Relaxed structures from a DFT study of a Si vacancy near the interface of SiO2 on Si(001) under 1.5% biaxial compression

They can include metastable forms and reference structures, such as a clean host or a free molecule. Learned potentials proposed many of the starting structures, and made any amorphous part.

A periodic cell (H6O69Si132, charge +1, net moment 1 μB), relaxed in HSE06:
207
Lattice="10.7253 0 0 0 10.7253 0 0.5164 0.1638 30.357" pbc="T T T"
O 2.791 8.021 0.18
O 8.199 2.631 0.271
Si 4.35 4.029 0.632
Si 1.641 6.945 0.641
Si 3.898 9.141 0.648
Si 1.27 1.25 0.733
Si 7.143 1.494 0.809
Si 9.315 3.69 0.844
Si 7.348 7.22 0.817
Si 9.01 8.934 0.791
Si 2.786 5.28 1.894
Si 8.219 5.395 2.019
Si 0.102 8.045 2.015
Si 5.5 8.041 1.998
Si 2.79 10.719 1.996
Si 5.588 2.695 2.085
Si 0.042 2.534 2.222
Si 8.178 10.641 2.16
Si 4.167 6.602 3.322
Si 4.168 1.319 3.374
Si 1.48 3.972 3.378
Si 6.895 4.049 3.446
Si 9.587 6.646 3.439
Si 1.454 9.38 3.399
Si 6.744 9.368 3.478
Si 9.494 1.2 3.587
Si 2.821 7.976 4.7
Si 2.819 2.638 4.761
Si 8.17 2.646 4.831
Si 0.176 5.298 4.806
Si 5.488 5.323 4.791
Si 8.165 7.988 4.764
Si 5.449 10.717 4.833
Si 0.16 10.628 4.887
Si 1.515 6.658 6.147
Si 4.121 9.311 6.144
Si 1.497 1.296 6.183
Si 6.821 1.311 6.192
Si 4.16 3.958 6.158
Si 9.546 3.959 6.178
Si 6.84 6.654 6.166
Si 9.502 9.291 6.192
Si 2.841 5.315 7.532
Si 8.185 5.295 7.53
Si 0.14 7.956 7.533
Si 5.483 7.991 7.527
Si 2.804 10.645 7.543
Si 8.173 10.67 7.539
Si 0.143 2.618 7.558
Si 5.479 2.622 7.56
Si 4.157 1.243 8.916
Si 9.515 1.274 8.93
Si 1.499 3.967 8.899
Si 6.836 3.962 8.91
Si 4.172 6.643 8.938
Si 9.538 6.617 8.91
Si 1.465 9.299 8.92
Si 6.828 9.323 8.901
Si 8.171 7.961 10.245
Si 2.845 2.626 10.257
Si 8.144 2.608 10.293
Si 5.535 5.308 10.307
Si 10.89 5.289 10.281
Si 2.8 7.961 10.316
Si 5.473 10.616 10.299
Si 10.858 10.639 10.288
Si 1.52 1.268 11.604
Si 9.511 3.97 11.617
Si 9.489 9.285 11.627
Si 6.776 1.259 11.66
Si 4.181 3.955 11.655
Si 1.49 6.596 11.714
Si 6.885 6.641 11.692
Si 4.175 9.249 11.713
Si 10.855 2.594 12.903
Si 10.791 7.927 13.017
Si 8.085 10.579 12.971
Si 2.855 10.68 13.015
Si 5.483 2.638 13.075
Si 2.892 5.265 13.087
Si 8.244 5.317 13.069
Si 5.504 7.876 13.121
Si 9.462 1.248 14.181
Si 1.455 3.899 14.311
Si 1.461 9.291 14.262
Si 6.889 3.969 14.375
Si 4.208 1.243 14.49
Si 9.543 6.635 14.545
Si 6.795 9.286 14.455
Si 4.268 6.484 14.596
Si 10.798 10.645 15.524
Si 2.484 2.301 15.684
Si 8.281 2.606 15.658
Si 2.83 8.056 15.652
Si 0.322 5.297 15.789
Si 8.11 7.984 15.886
Si 5.547 10.676 15.889
O 1.141 1.142 16.181
Si 4.898 5.654 16.865
Si 9.895 3.685 16.969
Si 7.194 1.148 17.107
Si 1.937 6.481 17.077
Si 3.918 9.506 17.099
Si 9.328 9.61 17.086
O 2.37 2.737 17.3
O 5.423 4.191 17.424
Si 0.823 2.187 17.538
O 3.362 5.751 17.491
Si 6.695 7.105 17.608
O 8.294 10.763 17.637
H 2.946 10.489 17.653
H 9.402 4.068 18.295
O 10.054 8.882 18.346
O 6.67 2.064 18.355
O 1.188 6.978 18.431
Si 6.179 3.562 18.737
Si 5.276 8.555 18.703
O 0.406 1.278 18.781
O 9.446 6.404 19.133
Si 10.584 7.561 19.136
O 7.434 4.501 19.176
Si 7.868 6.062 19.401
O 5.892 9.851 19.487
O 4.682 7.544 19.853
O 5.205 3.466 20.005
Si 10.689 1.324 20.362
O 10.992 8.055 20.612
O 4.518 1.019 20.74
O 9.097 1.226 20.674
O 0.455 2.753 20.884
Si 5.474 10.47 20.928
O 7.652 6.417 20.971
O 0.646 10.719 20.978
Si 4.492 2.58 21.156
O 2.98 3.061 21.24
Si 4.473 7.741 21.456
Si 10.718 9.342 21.549
O 9.106 9.537 21.619
O 6.827 0.203 21.652
Si 8.414 0.264 21.806
Si 1.545 3.455 21.848
O 1.39 5.078 21.759
O 2.979 7.267 21.807
O 4.698 9.319 21.763
O 5.513 6.868 22.324
Si 6.994 6.229 22.443
O 5.231 2.733 22.576
Si 2.25 6.111 22.662
O 6.947 4.666 22.846
O 0.623 9.123 22.994
O 8.723 0.768 23.301
O 1.263 2.863 23.314
O 3.378 5.208 23.381
O 7.8 7.002 23.607
Si 6.142 3.515 23.653
O 1.365 6.771 23.825
H 1.724 3.201 24.086
Si 0.692 8.164 24.279
O 7.106 2.478 24.409
Si 7.97 1.145 24.68
O 5.239 4.191 24.811
O 9.964 7.812 24.823
Si 3.852 4.997 24.906
Si 8.52 7.18 25.047
O 7.015 10.647 25.18
O 1.521 8.929 25.403
O 2.686 4.09 25.579
O 4.037 6.413 25.634
O 9.125 1.434 25.762
O 8.628 5.745 25.8
O 7.756 8.228 26.002
O 5.258 8.743 26.05
Si 6.718 9.438 26.225
O 0.717 2.604 26.456
H 2.962 10.619 26.569
Si 4.418 7.531 26.739
Si 2.15 9.424 26.804
Si 9.943 2.179 26.925
Si 1.988 3.484 26.907
O 9.169 3.556 27.283
Si 8.827 5.138 27.29
O 3.08 8.198 27.347
O 3.051 2.539 27.66
O 5.184 4.104 27.73
O 6.831 10.033 27.728
O 1.6 4.702 27.88
O 5.263 6.77 27.894
O 0.974 9.769 27.857
O 10.028 5.955 28.028
O 5.313 1.411 28.078
O 7.47 5.342 28.122
O 10.082 1.139 28.161
Si 4.492 2.767 28.341
Si 5.901 5.389 28.434
Si 6.068 0.196 28.837
Si 0.569 5.423 28.887
Si 10.791 10.599 28.896
O 9.725 9.583 29.577
O 5.022 9.989 29.649
O 1.365 6.589 29.66
H 7.588 7.141 29.744
O 7.112 0.854 29.864
O 4.355 3.049 29.928
O 10.744 4.34 29.945
O 5.675 5.276 30.043
O 0.939 0.379 30.152
H 2.349 2.414 30.187

A periodic cell (H6O69Si132), relaxed in HSE06:
207
Lattice="10.7253 0 0 0 10.7253 0 0.5164 0.1638 30.357" pbc="T T T"
O 8.201 2.663 0.247
O 2.79 8.054 0.154
Si 4.363 4.032 0.609
Si 1.64 6.974 0.606
Si 3.901 9.166 0.634
Si 1.275 1.275 0.725
Si 7.156 1.514 0.78
Si 9.312 3.722 0.832
Si 7.344 7.242 0.798
Si 9.012 8.947 0.777
Si 2.789 5.304 1.844
Si 2.802 0.027 1.981
Si 8.216 5.424 2.005
Si 0.11 8.07 1.991
Si 5.501 8.069 1.982
Si 5.604 2.714 2.062
Si 8.19 10.668 2.132
Si 0.049 2.571 2.203
Si 1.486 4.021 3.344
Si 4.157 6.627 3.286
Si 4.18 1.357 3.351
Si 6.894 4.078 3.428
Si 9.588 6.682 3.413
Si 1.456 9.412 3.374
Si 6.748 9.408 3.448
Si 9.499 1.232 3.561
Si 2.836 2.696 4.72
Si 2.822 8.007 4.67
Si 8.171 8.035 4.731
Si 5.459 0.033 4.806
Si 8.176 2.679 4.806
Si 0.181 5.343 4.776
Si 5.476 5.355 4.758
Si 0.166 10.666 4.863
Si 1.513 1.358 6.122
Si 9.551 4.004 6.14
Si 1.512 6.701 6.125
Si 6.827 6.702 6.108
Si 4.125 9.353 6.102
Si 6.825 1.352 6.172
Si 4.162 4.003 6.15
Si 9.502 9.334 6.172
Si 0.17 2.673 7.504
Si 5.488 2.66 7.548
Si 8.165 5.344 7.461
Si 2.836 5.368 7.518
Si 0.141 8.002 7.514
Si 5.496 8.047 7.483
Si 2.814 10.713 7.478
Si 8.18 10.721 7.524
Si 9.496 6.655 8.849
Si 4.164 1.266 8.891
Si 9.554 1.338 8.876
Si 1.498 4.006 8.884
Si 6.853 4.019 8.875
Si 4.17 6.728 8.892
Si 1.462 9.404 8.853
Si 6.831 9.368 8.882
Si 2.838 2.632 10.23
Si 8.218 2.687 10.238
Si 10.827 5.329 10.217
Si 5.523 5.37 10.237
Si 8.184 8.015 10.224
Si 2.822 8.116 10.234
Si 5.487 10.656 10.298
Si 10.86 10.708 10.267
Si 1.392 6.784 11.485
Si 1.521 1.293 11.627
Si 6.888 1.309 11.564
Si 4.174 4.006 11.562
Si 6.862 6.693 11.632
Si 9.495 9.357 11.614
Si 9.551 3.993 11.667
Si 4.165 9.329 11.757
Si 2.722 5.41 12.741
Si 5.597 2.703 12.914
Si 10.896 2.607 12.995
Si 8.234 5.418 13.034
Si 10.839 8.044 12.995
Si 8.099 10.63 12.98
Si 5.472 7.854 13.114
Si 2.866 10.784 13.112
Si 1.496 4.112 14.205
Si 9.53 1.203 14.276
Si 6.964 3.982 14.326
Si 4.263 1.542 14.4
Si 4.151 6.239 14.353
Si 1.545 9.277 14.371
Si 6.737 9.341 14.435
Si 9.498 6.778 14.468
Si 3.572 3.694 15.204
Si 8.295 2.632 15.707
Si 10.927 5.378 15.67
Si 2.948 7.834 15.675
Si 10.922 10.658 15.742
Si 5.465 10.8 15.811
Si 8.108 8.084 15.879
O 1.226 1.061 16.392
Si 9.996 3.679 16.92
Si 3.986 9.421 17.019
Si 7.125 1.166 17.1
Si 1.718 6.457 17.084
Si 9.295 9.647 17.15
Si 3.386 3.929 17.498
Si 6.761 6.968 17.463
Si 0.916 2.147 17.568
H 2.891 10.241 17.602
O 8.223 10.796 17.607
O 2.719 5.377 17.787
O 2.347 2.78 18.044
O 4.83 3.908 18.212
H 9.496 4.123 18.228
O 1.008 7.245 18.302
O 6.587 1.979 18.399
O 9.759 8.92 18.535
Si 5.328 8.406 18.603
O 10.918 1.307 18.756
Si 6.109 3.377 19.052
O 7.348 4.412 19.122
O 9.435 6.313 19.173
Si 10.432 7.589 19.174
Si 7.835 5.97 19.339
O 5.857 9.705 19.489
O 4.646 7.413 19.738
Si 10.643 1.259 20.343
O 5.601 3.131 20.548
O 9.066 1.165 20.731
O 10.917 7.984 20.663
O 0.507 2.617 20.947
O 7.619 6.244 20.945
O 0.632 10.642 20.908
O 4.476 0.796 20.969
Si 5.479 10.26 20.963
O 3.081 2.961 21.315
Si 4.439 7.537 21.341
Si 4.545 2.333 21.461
Si 10.744 9.302 21.578
O 2.926 7.118 21.702
O 6.829 10.749 21.68
O 1.396 4.917 21.782
O 4.748 9.066 21.774
O 9.15 9.511 21.8
Si 8.399 0.215 21.869
Si 1.608 3.303 21.887
O 5.41 6.571 22.188
Si 6.911 6.02 22.381
Si 2.229 6.005 22.631
O 6.889 4.463 22.838
O 5.102 2.477 22.974
O 0.755 9.105 22.988
O 8.643 0.847 23.329
O 1.359 2.717 23.366
O 3.371 5.162 23.405
O 7.605 6.85 23.589
Si 6.106 3.431 23.812
O 1.334 6.689 23.776
H 1.825 3.092 24.117
Si 0.643 8.074 24.216
O 9.843 7.75 24.541
O 7.112 2.501 24.654
Si 7.971 1.142 24.757
O 5.267 4.281 24.905
Si 3.84 5.015 24.93
Si 8.442 7.109 24.944
O 7.029 10.62 25.21
O 1.334 8.721 25.499
O 2.699 4.079 25.607
O 3.956 6.449 25.639
O 8.646 5.711 25.749
O 9.171 1.364 25.811
O 7.753 8.175 25.949
O 5.262 8.732 26.055
Si 6.735 9.394 26.224
H 2.842 10.562 26.327
O 0.727 2.603 26.489
Si 4.394 7.543 26.742
Si 2.082 9.386 26.757
Si 2.006 3.474 26.93
Si 9.954 2.174 26.951
Si 8.833 5.134 27.247
O 9.16 3.549 27.27
O 3.083 8.249 27.361
O 3.07 2.517 27.669
O 5.207 4.086 27.725
O 6.859 9.982 27.735
O 1.632 4.694 27.908
O 5.237 6.755 27.881
O 0.997 9.828 27.867
O 5.344 1.395 28.047
O 10.047 5.949 27.97
O 7.477 5.369 28.079
O 10.093 1.178 28.222
Si 4.519 2.747 28.331
Si 5.91 5.385 28.41
Si 6.098 0.184 28.816
Si 0.574 5.444 28.865
Si 10.798 10.618 28.918
O 1.354 6.632 29.622
O 9.728 9.582 29.558
O 5.038 10.005 29.637
H 7.586 7.163 29.725
O 7.138 0.864 29.833
O 4.384 3.028 29.92
O 10.735 4.386 29.937
O 5.697 5.272 30.019
H 2.332 2.411 30.134
O 0.928 0.367 30.199

A periodic cell (H6O69Si132, charge -2), relaxed in HSE06:
207
Lattice="10.7253 0 0 0 10.7253 0 0.5164 0.1638 30.357" pbc="T T T"
O 2.786 8.046 0.162
O 8.193 2.649 0.266
Si 4.373 4.039 0.636
Si 1.64 6.967 0.641
Si 3.9 9.161 0.644
Si 1.277 1.286 0.742
Si 7.146 1.506 0.817
Si 7.352 7.246 0.826
Si 9.021 8.957 0.804
Si 9.302 3.71 0.859
Si 2.79 5.296 1.88
Si 2.791 0.016 1.997
Si 8.212 5.416 2.033
Si 0.109 8.063 2.027
Si 5.497 8.065 2.003
Si 5.596 2.709 2.098
Si 10.758 2.553 2.23
Si 8.181 10.661 2.171
Si 4.159 6.626 3.325
Si 4.165 1.343 3.384
Si 1.479 3.999 3.377
Si 9.582 6.67 3.45
Si 1.453 9.405 3.409
Si 6.889 4.071 3.467
Si 6.739 9.394 3.486
Si 9.488 1.224 3.604
Si 2.815 7.999 4.713
Si 2.819 2.671 4.769
Si 0.174 5.323 4.814
Si 5.473 5.349 4.802
Si 8.159 8.015 4.775
Si 5.446 10.744 4.845
Si 8.165 2.669 4.853
Si 0.155 10.652 4.901
Si 1.493 1.331 6.185
Si 6.811 1.338 6.216
Si 4.149 3.993 6.185
Si 9.544 3.988 6.193
Si 1.503 6.686 6.165
Si 6.825 6.684 6.172
Si 4.114 9.342 6.156
Si 9.49 9.319 6.211
Si 8.169 5.323 7.534
Si 5.474 8.023 7.54
Si 2.801 10.69 7.55
Si 0.144 2.646 7.57
Si 5.477 2.659 7.587
Si 2.821 5.347 7.562
Si 10.85 7.983 7.556
Si 8.16 10.694 7.569
Si 4.144 1.289 8.939
Si 9.513 1.309 8.945
Si 1.479 3.994 8.933
Si 6.842 3.996 8.941
Si 9.505 6.642 8.925
Si 1.45 9.354 8.919
Si 6.802 9.351 8.935
Si 4.157 6.688 8.956
Si 8.168 2.643 10.326
Si 2.838 2.665 10.299
Si 5.517 5.343 10.318
Si 10.83 5.298 10.3
Si 2.789 8.039 10.314
Si 8.139 7.974 10.278
Si 5.46 10.67 10.328
Si 10.848 10.68 10.31
Si 1.506 1.303 11.645
Si 1.448 6.652 11.644
Si 9.468 9.315 11.635
Si 6.782 1.31 11.681
Si 4.196 3.99 11.689
Si 9.497 3.992 11.719
Si 6.856 6.647 11.737
Si 4.135 9.338 11.747
Si 10.896 2.631 13.001
Si 2.858 5.384 13.002
Si 10.759 7.934 12.998
Si 8.09 10.617 12.993
Si 5.555 2.708 13.115
Si 5.447 7.928 13.109
Si 2.833 10.764 13.102
Si 8.117 5.252 13.163
Si 9.457 1.274 14.245
Si 1.555 3.997 14.319
Si 1.389 9.318 14.253
Si 4.166 1.435 14.519
Si 9.464 6.647 14.505
Si 6.753 9.317 14.452
Si 6.654 4.138 14.65
Si 4.187 6.566 14.562
Si 8.213 2.651 15.633
Si 2.77 8.103 15.631
Si 10.71 10.57 15.576
Si 0.27 5.329 15.717
Si 3.21 3.196 15.817
Si 5.492 10.751 15.845
Si 7.972 7.894 15.878
O 1.048 0.766 16.423
Si 4.639 5.096 16.561
Si 9.972 3.597 16.857
Si 1.895 6.471 17.016
Si 9.208 9.495 17.031
Si 7.186 1.133 17.093
Si 3.926 9.504 17.073
O 2.437 2.722 17.246
Si 0.943 2.08 17.358
O 3.262 5.674 17.42
Si 6.522 6.785 17.429
O 8.238 10.696 17.606
O 5.284 4.07 17.738
H 3.024 10.447 17.785
H 9.563 3.989 18.218
O 9.964 8.832 18.332
O 6.686 1.943 18.431
O 1.152 6.96 18.393
Si 5.27 8.372 18.578
O 0.51 1.515 18.83
Si 6.215 3.435 18.862
O 9.41 6.34 19.094
Si 10.53 7.506 19.072
O 7.509 4.358 19.221
Si 7.826 5.964 19.289
O 5.897 9.657 19.444
O 4.6 7.439 19.785
O 5.385 3.309 20.247
Si 10.723 1.31 20.324
O 9.119 1.156 20.613
O 10.949 7.975 20.573
O 4.527 0.867 20.79
O 7.613 6.34 20.898
Si 5.501 10.311 20.86
O 0.656 10.646 20.866
Si 4.524 2.415 21.25
O 0.419 2.619 21.15
O 3.012 2.931 21.285
Si 4.447 7.626 21.372
Si 10.744 9.288 21.472
O 6.849 10.812 21.586
Si 8.43 0.217 21.743
O 4.742 9.178 21.747
O 9.144 9.495 21.664
O 1.413 4.952 21.821
O 2.949 7.194 21.794
Si 1.601 3.332 21.947
Si 6.947 6.114 22.34
O 5.45 6.708 22.251
O 5.168 2.556 22.741
Si 2.248 6.042 22.661
O 6.913 4.55 22.784
O 0.702 9.079 22.916
O 8.691 0.785 23.241
O 3.392 5.179 23.415
O 1.442 2.802 23.465
O 7.704 6.892 23.561
Si 6.133 3.447 23.669
O 1.353 6.711 23.825
H 1.95 3.205 24.17
Si 0.666 8.12 24.195
O 7.136 2.48 24.48
Si 8.008 1.139 24.647
O 9.896 7.8 24.651
O 5.286 4.2 24.836
Si 3.901 5.004 24.919
Si 8.478 7.139 24.948
O 7.07 10.638 25.187
O 1.42 8.856 25.402
O 2.748 4.117 25.648
O 4.085 6.435 25.625
O 9.199 1.418 25.707
O 8.653 5.734 25.755
O 7.744 8.186 25.946
O 5.269 8.775 26.078
Si 6.753 9.429 26.215
O 0.748 2.627 26.488
H 2.905 10.588 26.456
Si 4.43 7.548 26.737
Si 2.106 9.397 26.75
Si 9.963 2.18 26.894
Si 2.025 3.493 26.944
O 9.162 3.547 27.242
Si 8.84 5.136 27.244
O 3.07 8.203 27.312
O 3.078 2.526 27.686
O 5.206 4.104 27.73
O 6.876 10.019 27.727
O 0.975 9.776 27.841
O 1.637 4.698 27.935
O 5.258 6.778 27.903
O 10.053 5.939 27.981
O 10.077 1.141 28.136
O 5.352 1.407 28.062
O 7.483 5.362 28.079
Si 4.529 2.76 28.345
Si 5.919 5.396 28.426
Si 6.1 0.187 28.829
Si 0.57 5.434 28.894
Si 10.806 10.62 28.885
O 9.75 9.611 29.587
O 5.039 9.99 29.632
O 1.344 6.621 29.657
H 7.599 7.166 29.749
O 7.129 0.857 29.862
O 4.405 3.039 29.93
O 10.718 4.368 29.948
O 5.707 5.275 30.033
O 0.98 0.435 30.103
H 2.368 2.474 30.228

A periodic cell (H6O69Si132, charge -2), relaxed in HSE06:
207
Lattice="10.7253 0 0 0 10.7253 0 0.5164 0.1638 30.357" pbc="T T T"
O 2.78 8.049 0.164
O 8.188 2.652 0.268
Si 4.364 4.04 0.633
Si 1.634 6.969 0.642
Si 3.89 9.166 0.649
Si 1.267 1.296 0.745
Si 7.14 1.509 0.819
Si 7.342 7.253 0.826
Si 9.015 8.961 0.804
Si 9.294 3.717 0.862
Si 2.786 5.301 1.882
Si 2.78 0.022 1.998
Si 8.201 5.423 2.034
Si 0.102 8.067 2.026
Si 5.49 8.074 2.007
Si 5.588 2.714 2.096
Si 10.752 2.563 2.236
Si 8.177 10.667 2.173
Si 4.153 6.633 3.328
Si 4.156 1.349 3.384
Si 1.474 4.009 3.383
Si 9.572 6.678 3.449
Si 1.444 9.411 3.411
Si 6.879 4.078 3.467
Si 6.733 9.403 3.49
Si 9.482 1.232 3.607
Si 2.808 8.008 4.716
Si 5.439 0.028 4.847
Si 2.816 2.679 4.772
Si 0.164 5.336 4.815
Si 5.467 5.358 4.807
Si 8.153 8.024 4.779
Si 8.157 2.678 4.854
Si 0.151 10.66 4.905
Si 1.49 1.34 6.189
Si 6.802 1.35 6.219
Si 4.144 4.002 6.19
Si 9.536 3.998 6.194
Si 1.491 6.698 6.167
Si 6.821 6.692 6.178
Si 9.484 9.328 6.216
Si 4.106 9.352 6.158
Si 8.167 5.334 7.543
Si 5.466 8.032 7.541
Si 0.138 2.658 7.569
Si 5.477 2.674 7.595
Si 2.801 5.349 7.559
Si 10.848 7.999 7.566
Si 2.798 10.702 7.556
Si 8.156 10.709 7.569
Si 4.14 1.306 8.943
Si 9.51 1.327 8.944
Si 1.466 3.998 8.948
Si 9.51 6.648 8.934
Si 4.133 6.693 8.938
Si 1.442 9.376 8.933
Si 6.799 9.365 8.93
Si 6.845 4.009 8.957
Si 2.82 2.663 10.313
Si 8.184 2.657 10.344
Si 5.478 5.345 10.302
Si 10.83 5.308 10.329
Si 2.784 8.046 10.308
Si 8.143 7.991 10.269
Si 5.464 10.69 10.323
Si 10.845 10.717 10.325
Si 9.466 9.339 11.63
Si 1.508 1.311 11.696
Si 6.795 1.322 11.685
Si 4.18 3.987 11.696
Si 1.46 6.662 11.663
Si 6.804 6.68 11.684
Si 4.117 9.368 11.72
Si 9.522 3.983 11.768
Si 2.875 5.393 13.03
Si 10.77 7.975 12.989
Si 8.096 10.633 13.005
Si 5.447 2.605 13.111
Si 0.23 2.663 13.106
Si 8.066 5.297 13.088
Si 5.446 7.992 13.073
Si 2.874 10.78 13.128
Si 9.508 1.235 14.273
Si 1.454 9.29 14.279
Si 9.335 6.734 14.396
Si 6.754 3.965 14.535
Si 1.567 4.106 14.45
Si 4.292 6.556 14.524
Si 6.699 9.394 14.463
Si 3.971 1.578 14.605
Si 10.761 5.411 15.61
Si 2.812 7.992 15.64
Si 10.793 10.558 15.625
Si 8.25 2.571 15.689
Si 5.392 0.108 15.817
Si 7.953 7.965 15.841
Si 5.316 4.899 16.201
Si 3.052 3.905 16.341
O 1.107 0.82 16.427
Si 9.986 3.62 16.852
Si 1.622 6.466 16.928
Si 3.925 9.459 17.05
Si 9.226 9.499 17.045
Si 7.137 1.089 17.123
O 2.627 5.245 17.292
Si 0.984 2.115 17.387
O 2.484 2.745 17.424
Si 6.621 6.742 17.408
O 5.591 3.964 17.615
O 8.206 10.659 17.579
H 2.981 10.306 17.827
H 9.57 4.01 18.211
O 1.099 7.088 18.345
O 9.847 8.84 18.416
O 6.777 1.848 18.542
Si 5.262 8.301 18.535
O 0.436 1.502 18.805
Si 6.331 3.366 18.889
Si 10.499 7.537 19.115
O 9.446 6.313 19.167
O 7.585 4.305 19.341
Si 7.87 5.916 19.334
O 5.923 9.569 19.406
O 4.586 7.37 19.739
O 5.341 3.319 20.172
Si 10.695 1.302 20.314
O 9.098 1.133 20.619
O 10.97 7.981 20.604
O 4.567 0.849 20.708
Si 5.506 10.268 20.799
O 7.595 6.366 20.909
O 0.656 10.653 20.863
O 0.403 2.611 21.129
Si 4.526 2.392 21.189
O 3.004 2.881 21.258
Si 4.417 7.597 21.324
Si 10.763 9.3 21.495
O 6.844 10.735 21.566
Si 8.417 0.187 21.745
O 2.92 7.17 21.748
O 4.694 9.157 21.669
O 9.163 9.481 21.694
O 1.413 4.924 21.795
Si 1.6 3.304 21.922
O 5.417 6.702 22.23
Si 6.914 6.119 22.342
Si 2.228 6.027 22.633
O 5.185 2.536 22.676
O 6.889 4.551 22.768
O 0.732 9.106 22.937
O 8.657 0.774 23.238
O 1.444 2.777 23.441
O 3.375 5.182 23.4
Si 6.112 3.433 23.638
O 7.643 6.893 23.58
O 1.326 6.701 23.787
H 1.935 3.194 24.15
Si 0.651 8.108 24.185
O 7.114 2.477 24.463
Si 7.987 1.139 24.645
O 9.866 7.794 24.59
O 5.249 4.167 24.804
Si 3.882 4.998 24.903
Si 8.457 7.142 24.944
O 7.052 10.643 25.196
O 1.379 8.796 25.433
O 2.723 4.123 25.636
O 4.088 6.423 25.615
O 9.182 1.427 25.697
O 8.65 5.74 25.753
O 7.752 8.197 25.953
O 5.269 8.764 26.073
Si 6.746 9.428 26.221
H 2.883 10.561 26.408
O 0.739 2.622 26.48
Si 4.428 7.538 26.73
Si 2.093 9.375 26.75
Si 9.953 2.179 26.886
Si 2.014 3.491 26.937
O 9.159 3.55 27.237
Si 8.838 5.139 27.242
O 3.071 8.193 27.311
O 3.076 2.527 27.671
O 5.209 4.1 27.722
O 6.866 10.015 27.734
O 1.629 4.69 27.936
O 5.257 6.771 27.896
O 0.984 9.78 27.853
O 10.052 5.941 27.977
O 10.067 1.134 28.122
O 5.344 1.405 28.061
O 7.483 5.363 28.079
Si 4.524 2.76 28.339
Si 5.918 5.392 28.423
Si 6.093 0.189 28.834
Si 0.566 5.434 28.894
Si 10.8 10.623 28.885
O 9.746 9.612 29.586
O 5.03 9.995 29.637
O 1.343 6.62 29.655
H 7.586 7.173 29.749
O 7.123 0.861 29.863
O 4.394 3.045 29.922
O 10.708 4.373 29.949
O 5.702 5.273 30.029
O 0.962 0.451 30.105
H 2.36 2.482 30.23
